Relaxed structures: In0.5625Al0.1875Ga0.25As0.9375P0.0625/In0.625Al0.375As on InP(001)

Each layer is strained to the substrate's lattice, and an alloy is one quasirandom cell.

Bulk In0.5625Al0.1875Ga0.25As0.9375P0.0625, strained in its (001) plane (3 Al, 15 As, 4 Ga, 9 In and 1 P atoms), relaxed in r2SCAN+rVV10:
32
Lattice="8.3226 0 0 0 8.3226 0 0 0 11.7545" pbc="T T T"
Ga 4.199 4.194 0.681
In 8.285 4.195 0.679
Ga 4.19 8.284 0.683
In 8.29 8.277 0.668
As 2.183 0 2.088
As 2.178 4.16 2.06
As 6.143 4.269 2.18
As 6.132 8.215 2.207
In 2.138 2.098 3.648
In 2.133 6.225 3.647
In 6.186 2.104 3.662
Al 6.186 6.217 3.66
As 8.219 6.231 5.036
As 0.008 2.091 5.154
As 4.262 6.138 5.183
As 4.153 2.194 5.3
In 0.011 4.2 6.698
Ga 4.152 4.203 6.714
In 4.19 8.294 6.665
In 8.283 8.287 6.66
P 2.191 4.276 8.087
As 6.136 4.166 8.193
As 2.086 8.215 8.175
As 6.224 0.002 8.282
In 2.138 2.143 9.538
Al 2.137 6.181 9.528
Ga 6.188 2.101 9.587
Al 6.2 6.226 9.579
As 0.015 6.215 10.799
As 8.228 2.093 10.919
As 4.161 6.233 10.999
As 4.259 2.084 11.113

A superlattice of the two layers (11 Al, 47 As, 6 Ga, 31 In and 1 P atoms), relaxed in r2SCAN:
96
Lattice="8.3226 0 0 0 8.3226 0 0 0 35.5274" pbc="T T T"
In 8.304 4.175 0.746
Ga 4.166 4.179 0.76
Ga 4.171 8.306 0.778
In 8.297 8.304 0.763
As 2.178 0.003 2.187
As 2.169 4.164 2.154
As 6.141 4.254 2.218
As 6.128 8.235 2.274
In 2.137 2.101 3.727
In 6.186 2.112 3.728
In 2.128 6.228 3.725
Al 6.184 6.213 3.691
As 8.206 6.231 5.079
As 0.004 2.093 5.211
As 4.273 6.135 5.226
As 4.157 2.198 5.358
In 0.007 4.204 6.736
In 4.193 8.291 6.699
In 8.276 8.284 6.698
Ga 4.155 4.209 6.756
P 2.19 4.278 8.11
As 6.139 4.168 8.222
As 2.085 8.215 8.197
As 6.224 0.002 8.312
Al 2.138 6.18 9.539
In 2.138 2.145 9.551
Ga 6.192 2.104 9.602
Al 6.205 6.226 9.594
As 0.018 6.208 10.8
As 8.23 2.099 10.927
As 4.163 6.23 10.991
As 4.262 2.087 11.113
Ga 4.206 4.198 12.425
In 8.284 4.198 12.44
Ga 4.193 8.28 12.413
In 8.296 8.273 12.403
As 2.187 4.161 13.795
As 2.189 8.317 13.806
As 6.139 4.275 13.932
As 6.136 8.202 13.921
In 2.15 2.088 15.356
In 6.186 2.08 15.363
In 2.141 6.23 15.365
Al 6.182 6.234 15.399
As 8.234 6.244 16.746
As 0.011 2.073 16.831
As 4.253 6.154 16.917
As 4.162 2.164 17.001
Al 4.17 4.179 18.377
In 8.317 4.181 18.358
In 4.168 8.299 18.424
In 8.317 8.297 18.366
As 2.186 4.185 19.815
As 6.138 4.165 19.813
As 2.065 8.304 19.952
As 6.26 8.319 19.951
In 2.117 2.123 21.44
In 6.212 2.124 21.43
In 6.211 6.199 21.439
In 2.117 6.202 21.483
As 8.311 2.194 22.958
As 8.302 6.13 22.975
As 4.18 2.081 23.067
As 4.189 6.241 23.085
Al 4.199 0.003 24.409
In 8.273 0.004 24.404
Al 4.197 4.157 24.401
Al 8.282 4.158 24.399
As 2.077 4.16 25.641
As 2.184 0 25.763
As 6.24 4.159 25.825
As 6.126 0.001 25.944
In 2.112 2.122 27.255
Al 6.212 2.116 27.251
In 2.112 6.2 27.255
Al 6.212 6.205 27.252
As 8.222 2.085 28.643
As 8.223 6.237 28.648
As 4.266 2.204 28.74
As 4.265 6.119 28.745
In 4.193 0.003 30.161
In 8.286 0.003 30.211
Al 4.195 4.158 30.214
In 8.288 4.158 30.227
As 2.194 4.149 31.634
As 2.102 0.013 31.703
As 6.124 4.159 31.703
As 6.214 0.003 31.774
In 2.144 6.227 33.23
In 2.148 2.096 33.276
In 6.18 2.098 33.295
In 6.179 6.225 33.286
As 0.013 6.236 34.713
As 8.321 2.083 34.75
As 4.147 6.245 34.923
As 4.17 2.079 34.961
